Relaxed structures: CoSi4

In CoSi4, one Si atom in 24 (site 2 of 3) was replaced by Ge, As or Sn. All runs used one cell of 30 atoms, in which the atoms and the lattice relaxed.

CoSi4 (P3121), relaxed in HISS:
{"group": "P3_121", "cell": {"a": 5.655, "c": 7.172}, "sites": [["Co", "3b", 0, 0.3122, "1/6"], ["Si", "3a", 0, 0.0589, "2/3"], ["Si", "3a", 0, 0.6096, "2/3"], ["Si", "6c", 0.232, 0.483, 0.4431]]}

Ge substituting for Si (site 2 of 3) in CoSi4 (P3121), 1 in 24, relaxed in r2SCAN:
30
Lattice="5.7183 0 0 -2.8591 4.9743 -0.0072 0 -0.0213 14.509" pbc="T T T"
Si 2.092 1.16 0.388
Si -0.159 0.284 1.201
Si -1.736 3.032 1.195
Si 0.832 3.739 2.017
Co 1.789 0.006 2.407
Si 3.683 1.253 2.793
Si 1.134 1.957 3.614
Si 2.694 4.713 3.608
Si -0.805 3.788 4.377
Co -0.873 1.562 4.817
Si 2.814 2.597 5.221
Si 0.322 -0.009 6.045
Ge 3.408 -0.009 6.045
Si -0.045 2.359 6.862
Co 1.987 3.395 7.266
Si 2.054 1.168 7.706
Si 5.553 0.244 8.476
Si -1.725 3 8.47
Si 0.824 3.704 9.29
Co -1.07 4.951 9.677
Si 3.691 1.218 10.066
Si 1.123 1.924 10.889
Si 2.7 4.673 10.883
Si -0.767 3.796 11.696
Co -0.889 1.531 12.092
Si 2.812 2.562 12.483
Si 0.323 -0.019 13.3
Si 3.477 -0.019 13.3
Si -0.047 2.373 14.109
Co 1.97 3.405 14.5

Ge substituting for Si (site 2 of 3) in CoSi4 (P3121), 1 in 24, relaxed in PBEsol:
30
Lattice="5.6806 0 0 -2.8403 4.9453 -0.0055 0 -0.016 14.4837" pbc="T T T"
Si 2.103 1.16 0.413
Si -0.195 0.348 1.198
Si -1.74 3.041 1.195
Si 0.808 3.7 1.987
Co 1.76 0.007 2.403
Si 3.643 1.262 2.815
Si 1.113 1.92 3.607
Si 2.639 4.621 3.603
Si -0.776 3.757 4.344
Co -0.86 1.538 4.809
Si 2.789 2.563 5.238
Si 0.396 -0.007 6.035
Ge 3.412 -0.007 6.035
Si -0.052 2.368 6.827
Co 1.98 3.393 7.255
Si 2.064 1.175 7.72
Si 5.479 0.311 8.461
Si -1.727 3.012 8.458
Si 0.803 3.67 9.25
Co -1.08 4.925 9.662
Si 3.649 1.232 10.077
Si 1.101 1.891 10.869
Si 2.645 4.584 10.866
Si -0.737 3.772 11.651
Co -0.875 1.512 12.072
Si 2.787 2.53 12.487
Si 0.399 -0.015 13.277
Si 3.484 -0.015 13.277
Si -0.053 2.386 14.061
Co 1.966 3.404 14.476

Ge substituting for Si (site 2 of 3) in CoSi4 (P3121), 1 in 24, relaxed in HSE06:
30
Lattice="5.6871 0 0 -2.8435 4.9503 -0.0081 0 -0.0236 14.4474" pbc="T T T"
Si 2.096 1.157 0.406
Si -0.171 0.307 1.195
Si -1.735 3.035 1.188
Si 0.822 3.708 1.991
Co 1.78 0.005 2.397
Si 3.657 1.259 2.796
Si 1.121 1.931 3.598
Si 2.665 4.665 3.59
Si -0.789 3.762 4.338
Co -0.87 1.551 4.796
Si 2.792 2.568 5.221
Si 0.343 -0.01 6.02
Ge 3.402 -0.01 6.02
Si -0.051 2.362 6.81
Co 1.973 3.38 7.236
Si 2.055 1.169 7.694
Si 5.509 0.266 8.442
Si -1.722 3 8.433
Si 0.814 3.671 9.236
Co -1.064 4.925 9.635
Si 3.665 1.222 10.04
Si 1.109 1.896 10.843
Si 2.673 4.623 10.836
Si -0.747 3.774 11.625
Co -0.884 1.52 12.041
Si 2.791 2.534 12.449
Si 0.349 -0.022 13.243
Si 3.474 -0.022 13.243
Si -0.053 2.373 14.03
Co 1.959 3.387 14.438

Ge substituting for Si (site 2 of 3) in CoSi4 (P3121), 1 in 24, relaxed in HISS:
30
Lattice="5.6587 0 0 -2.8294 4.9256 -0.0093 0 -0.0272 14.3615" pbc="T T T"
Si 2.081 1.151 0.401
Si -0.162 0.293 1.188
Si -1.723 3.016 1.181
Si 0.822 3.694 1.984
Co 1.775 0.006 2.383
Si 3.643 1.249 2.775
Si 1.117 1.925 3.577
Si 2.661 4.655 3.566
Si -0.79 3.744 4.316
Co -0.869 1.545 4.767
Si 2.78 2.557 5.187
Si 0.32 -0.011 5.984
Ge 3.379 -0.011 5.984
Si -0.049 2.346 6.771
Co 1.96 3.358 7.191
Si 2.04 1.159 7.642
Si 5.49 0.248 8.392
Si -1.712 2.978 8.381
Si 0.814 3.654 9.184
Co -1.055 4.897 9.575
Si 3.652 1.209 9.975
Si 1.107 1.887 10.778
Si 2.668 4.61 10.771
Si -0.748 3.752 11.558
Co -0.881 1.512 11.968
Si 2.78 2.522 12.372
Si 0.332 -0.025 13.165
Si 3.452 -0.025 13.165
Si -0.049 2.354 13.948
Co 1.949 3.364 14.352

As substituting for Si (site 2 of 3) in CoSi4 (P3121), 1 in 24, relaxed in r2SCAN:
30
Lattice="5.7573 0 0 -2.8787 4.9614 -0.0014 0 -0.0042 14.457" pbc="T T T"
Co 1.984 3.412 -0.001
Si 2.105 1.144 0.381
Si -0.159 0.283 1.2
Si -1.75 3.026 1.194
Si 0.826 3.719 2.009
Co 1.803 0.001 2.415
Si 3.715 1.237 2.781
Si 1.116 1.936 3.603
Si 2.712 4.69 3.603
Si -0.812 3.8 4.405
Co -0.894 1.563 4.823
Si 2.802 2.635 5.153
Si 0.389 -0.002 6.024
As 3.501 -0.002 6.024
Si -0.076 2.323 6.893
Co 1.985 3.395 7.223
Si 2.067 1.158 7.641
Si 5.591 0.268 8.443
Si 3.994 3.022 8.443
Si 0.836 3.721 9.265
Co -1.076 4.956 9.631
Si 3.705 1.239 10.037
Si 2.72 4.674 10.846
Si 1.128 1.932 10.852
Si -0.774 3.813 11.665
Co -0.894 1.546 12.047
Si 2.833 2.568 12.434
Si 0.33 -0.004 13.252
Si 3.518 -0.004 13.252
Si -0.046 2.385 14.069

As substituting for Si (site 2 of 3) in CoSi4 (P3121), 1 in 24, relaxed in PBEsol:
30
Lattice="5.7247 0 0 -2.8624 4.9346 -0.0057 0 -0.0168 14.4324" pbc="T T T"
Co 1.983 3.409 -0.004
Si 2.121 1.147 0.407
Si -0.193 0.348 1.196
Si -1.752 3.036 1.187
Si 0.81 3.68 1.98
Co 1.78 0.002 2.409
Si 3.676 1.252 2.8
Si 1.096 1.901 3.597
Si 2.661 4.604 3.587
Si -0.785 3.763 4.362
Co -0.884 1.538 4.81
Si 2.781 2.586 5.176
Si 0.434 -0.007 6.014
As 3.493 -0.007 6.014
Si -0.081 2.335 6.846
Co 1.979 3.383 7.211
Si 2.077 1.157 7.659
Si 5.524 0.317 8.435
Si 3.959 3.019 8.425
Si 0.814 3.669 9.221
Co -1.082 4.919 9.613
Si 3.672 1.24 10.041
Si 1.11 1.885 10.835
Si 2.67 4.573 10.825
Si -0.741 3.773 11.614
Co -0.879 1.512 12.026
Si 2.813 2.517 12.439
Si 0.402 -0.015 13.23
Si 3.527 -0.015 13.23
Si -0.049 2.387 14.014

As substituting for Si (site 2 of 3) in CoSi4 (P3121), 1 in 24, relaxed in HSE06:
30
Lattice="5.731 0 0 -2.8655 4.9299 0.0026 0 0.0075 14.4036" pbc="T T T"
Co 1.978 3.389 0.002
Si 2.11 1.134 0.398
Si -0.172 0.304 1.194
Si -1.748 3.017 1.192
Si 0.81 3.684 1.981
Co 1.793 0.001 2.407
Si 3.686 1.24 2.797
Si 1.1 1.912 3.59
Si 2.689 4.639 3.594
Si -0.792 3.781 4.386
Co -0.892 1.555 4.807
Si 2.779 2.607 5.153
Si 0.414 0.003 6.002
As 3.508 0.003 6.002
Si -0.086 2.329 6.853
Co 1.973 3.381 7.198
Si 2.074 1.155 7.62
Si 5.554 0.297 8.412
Si 3.966 3.024 8.416
Si 0.821 3.696 9.209
Co 1.793 0.005 9.596
Si 3.676 1.252 10.024
Si 1.118 1.919 10.814
Si 2.694 4.632 10.811
Si -0.755 3.802 11.608
Co -0.888 1.547 12.004
Si 2.815 2.55 12.41
Si 0.36 0.007 13.203
Si 3.522 0.007 13.203
Si -0.051 2.394 13.999

As substituting for Si (site 2 of 3) in CoSi4 (P3121), 1 in 24, relaxed in HISS:
30
Lattice="5.7081 0 0 -2.854 4.9015 0.0086 0 0.0251 14.3199" pbc="T T T"
Co 1.967 3.364 0.006
Si 2.093 1.123 0.392
Si -0.163 0.283 1.188
Si -1.738 2.989 1.189
Si 0.801 3.669 1.97
Co -1.068 4.903 2.403
Si 3.671 1.226 2.787
Si 1.096 1.91 3.571
Si 2.691 4.631 3.585
Si -0.789 3.773 4.382
Co -0.89 1.555 4.784
Si 2.768 2.606 5.116
Si 0.41 0.01 5.967
As 3.502 0.01 5.967
Si -0.086 2.317 6.826
Co 1.964 3.367 7.158
Si 2.065 1.149 7.56
Si 5.545 0.292 8.357
Si 3.95 3.012 8.37
Si 0.817 3.696 9.155
Co 1.786 0.019 9.539
Si 3.655 1.253 9.972
Si 1.116 1.933 10.753
Si 2.691 4.639 10.754
Si -0.761 3.799 11.55
Co -0.887 1.558 11.936
Si 2.804 2.558 12.336
Si 0.343 0.023 13.127
Si 3.505 0.023 13.127
Si -0.05 2.389 13.926

Sn substituting for Si (site 2 of 3) in CoSi4 (P3121), 1 in 24, relaxed in r2SCAN:
30
Lattice="5.6997 0 0 -2.8498 5.0416 -0.0291 0 -0.085 14.5965" pbc="T T T"
Si 2.086 1.196 0.374
Si -0.16 0.3 1.19
Si -1.74 3.095 1.158
Si 0.88 3.784 2.032
Co 1.793 -0.001 2.381
Si 3.703 1.268 2.721
Si 1.16 1.955 3.6
Si 2.679 4.768 3.57
Si -0.835 3.69 4.176
Co -0.848 1.543 4.806
Si 2.822 2.646 5.234
Si 0.298 -0.035 6.082
Sn 3.227 -0.035 6.082
Si -0.027 2.325 6.901
Co 2.001 3.428 7.329
Si 2.015 1.28 7.959
Si -1.69 3.016 8.535
Si 5.529 0.202 8.564
Si 0.854 3.703 9.414
Co -1.057 4.972 9.754
Si 3.729 1.187 10.103
Si 2.69 4.671 10.944
Si 1.109 1.876 10.976
Si -0.764 3.775 11.76
Co 4.811 1.49 12.166
Si 2.802 2.541 12.556
Si 0.309 -0.078 13.38
Si 3.456 -0.078 13.38
Si -0.047 2.345 14.175
Co 1.961 3.395 14.565

Sn substituting for Si (site 2 of 3) in CoSi4 (P3121), 1 in 24, relaxed in PBEsol:
30
Lattice="5.6671 0 0 -2.8335 5.0154 -0.0206 0 -0.0602 14.5621" pbc="T T T"
Si 2.103 1.196 0.398
Si -0.194 0.359 1.184
Si -1.738 3.103 1.17
Si 0.844 3.749 1.991
Co 1.766 0.007 2.377
Si 3.658 1.282 2.758
Si 1.141 1.931 3.588
Si 2.629 4.693 3.574
Si -0.813 3.675 4.165
Co -0.838 1.532 4.8
Si 2.796 2.632 5.244
Si 0.374 -0.025 6.068
Sn 3.241 -0.025 6.068
Si -0.038 2.334 6.871
Co 1.996 3.433 7.315
Si 2.021 1.29 7.949
Si 5.463 0.272 8.54
Si -1.693 3.035 8.526
Si 0.824 3.683 9.357
Co -1.068 4.958 9.738
Si 3.678 1.216 10.123
Si 1.095 1.862 10.944
Si 2.64 4.606 10.93
Si -0.731 3.769 11.716
Co 4.794 1.491 12.142
Si 2.782 2.53 12.55
Si 0.391 -0.055 13.349
Si 3.47 -0.055 13.349
Si -0.052 2.375 14.127
Co 1.961 3.414 14.535

Sn substituting for Si (site 2 of 3) in CoSi4 (P3121), 1 in 24, relaxed in HSE06:
30
Lattice="5.6561 0 0 -2.828 5.0254 -0.0294 0 -0.0862 14.5388" pbc="T T T"
Si 2.085 1.202 0.397
Si -0.172 0.325 1.184
Si -1.728 3.107 1.159
Si 0.872 3.753 2.014
Co 1.783 -0.001 2.373
Si 3.677 1.277 2.72
Si 1.148 1.926 3.584
Si 2.644 4.728 3.553
Si -0.827 3.664 4.146
Co -0.846 1.529 4.788
Si 2.792 2.626 5.234
Si 0.314 -0.036 6.058
Sn 3.204 -0.036 6.058
Si -0.036 2.327 6.852
Co 1.982 3.424 7.298
Si 2.001 1.289 7.94
Si 5.472 0.225 8.534
Si -1.68 3.028 8.502
Si 0.849 3.677 9.366
Co -1.045 4.954 9.713
Si 3.7 1.201 10.073
Si 1.1 1.846 10.928
Si 2.656 4.629 10.902
Si -0.743 3.752 11.689
Co 4.776 1.481 12.116
Si 2.776 2.518 12.527
Si 0.334 -0.079 13.327
Si 3.437 -0.079 13.327
Si -0.052 2.349 14.098
Co 1.948 3.386 14.509

Sn substituting for Si (site 2 of 3) in CoSi4 (P3121), 1 in 24, relaxed in HISS:
30
Lattice="5.6204 0 0 -2.8102 5.0033 -0.0345 0 -0.1009 14.4607" pbc="T T T"
Si 2.066 1.201 0.396
Si -1.713 3.093 1.148
Si -0.166 0.312 1.18
Si 0.876 3.735 2.011
Co 1.777 -0.003 2.361
Si 3.666 1.264 2.69
Si 2.634 4.714 3.526
Si 1.143 1.913 3.565
Si -0.828 3.64 4.118
Co -0.843 1.516 4.762
Si 2.776 2.609 5.204
Si 0.293 -0.042 6.025
Sn 3.172 -0.042 6.025
Si -0.034 2.31 6.812
Co 1.967 3.403 7.254
Si 1.982 1.28 7.898
Si 5.444 0.206 8.49
Si -1.667 3.006 8.452
Si 0.856 3.655 9.326
Co -1.033 4.922 9.655
Si 3.686 1.184 10.005
Si 2.644 4.607 10.836
Si 1.097 1.826 10.869
Si -0.744 3.718 11.62
Co 4.744 1.462 12.048
Si 2.761 2.498 12.457
Si 0.313 -0.092 13.256
Si 3.403 -0.092 13.256
Si -0.05 2.321 14.02
Co 1.934 3.356 14.429
